Relaxed structures from a DFT study of these cases:
- solid C9H27ClSi4 (SMILES C[Si](C)(C)[Si](Cl)([Si](C)(C)C)[Si](C)(C)C); molecular crystal, 8 formula units per primitive cell
- gaseous C9H27ClSi4 (SMILES C[Si](C)(C)[Si](Cl)([Si](C)(C)C)[Si](C)(C)C); 8 formula units per primitive cell

They can include metastable forms, forms that only their symmetry keeps from distorting, and reference structures, such as a clean host or a free molecule. Many lattices were held, and may come from another functional.

The crystal (C9H27ClSi4), relaxed in rev-vdW-DF2 with the lattice free:
{"group": "Pa-3", "cell": {"a": 15.222}, "sites": [["C", "24d", 0.0066, 0.6704, 0.181], ["C", "24d", 0.008, 0.684, 0.8166], ["C", "24d", 0.0628, 0.6278, 0.3717], ["Cl", "8c", 0.2418, 0.2418, 0.2418], ["H", "24d", 0.0022, 0.663, 0.8856], ["H", "24d", 0.0048, 0.1011, 0.3362], ["H", "24d", 0.0359, 0.2112, 0.361], ["H", "24d", 0.0375, 0.1441, 0.7231], ["H", "24d", 0.0512, 0.5567, 0.3638], ["H", "24d", 0.0552, 0.6439, 0.4419], ["H", "24d", 0.0753, 0.669, 0.7943], ["H", "24d", 0.0756, 0.6863, 0.1655], ["H", "24d", 0.1316, 0.6414, 0.3532], ["Si", "8c", 0.1599, 0.1599, 0.1599], ["Si", "24d", 0.0138, 0.1951, 0.1993]]}

A free molecule (9 C, 1 Cl, 27 H and 4 Si atoms), relaxed in rev-vdW-DF2:
41
pbc="F F F"
H -0.31 2.17 -1.992
H -0.07 0.748 -3.036
H 0.969 2.18 -3.229
H 3.238 2.802 -1.172
H 1.948 2.98 0.042
H 3.316 1.883 0.352
H 3.506 0.301 -2.877
H 2.413 -1.093 -2.678
H 3.627 -0.734 -1.429
H -2.226 1.904 0.439
H -0.806 2.972 0.549
H -1.998 2.938 1.869
H -2.104 0.542 3.872
H -2.518 -0.478 2.472
H -1.158 -0.929 3.53
H 0.365 2.312 3.896
H 1.511 2.347 2.53
H 1.431 0.916 3.584
H -2.31 -0.203 -1.843
H -3.063 -0.574 -0.273
H -3.247 -1.701 -1.637
H -0.884 -3.543 -2.524
H 0.002 -2.048 -2.912
H 0.742 -3.271 -1.849
H -2.112 -4.019 0.214
H -1.938 -2.839 1.54
H -0.534 -3.797 1.016
Cl 1.98 -1.582 1.388
C 0.452 1.548 -2.487
C 2.634 2.258 -0.427
C 2.922 -0.278 -2.142
C -1.471 2.313 1.129
C -1.68 -0.078 3.064
C 0.827 1.701 3.103
C -2.542 -1.016 -1.137
C -0.206 -2.776 -2.113
C -1.435 -3.272 0.662
Si 1.695 0.841 -1.249
Si -0.501 0.943 2
Si -0.986 -1.95 -0.605
Si 0.519 -0.414 0.364
